Relaxed structures from a DFT study of a free-standing 0.95 nm thick (110) film of Ir (Fm-3m); 7 atomic layers

They can include metastable forms, forms that only their symmetry keeps from distorting, and reference structures, such as a clean host or a free molecule. Many lattices were held, and may come from another functional.

A film (7 Ir atoms), relaxed in PBEsol:
7
Lattice="2.724 0 0 0 3.8524 0 0 0 23.2" pbc="T T F"
Ir 0 0 7.682
Ir 1.362 1.926 8.839
Ir 0 0 10.289
Ir 1.362 1.926 11.6
Ir 0 0 12.911
Ir 1.362 1.926 14.361
Ir 0 0 15.518

A film (7 Ir atoms), relaxed in r2SCAN:
7
Lattice="2.724 0 0 0 3.8524 0 0 0 23.2" pbc="T T F"
Ir 0 0 7.647
Ir 1.362 1.926 8.817
Ir 0 0 10.277
Ir 1.362 1.926 11.6
Ir 0 0 12.923
Ir 1.362 1.926 14.383
Ir 0 0 15.553
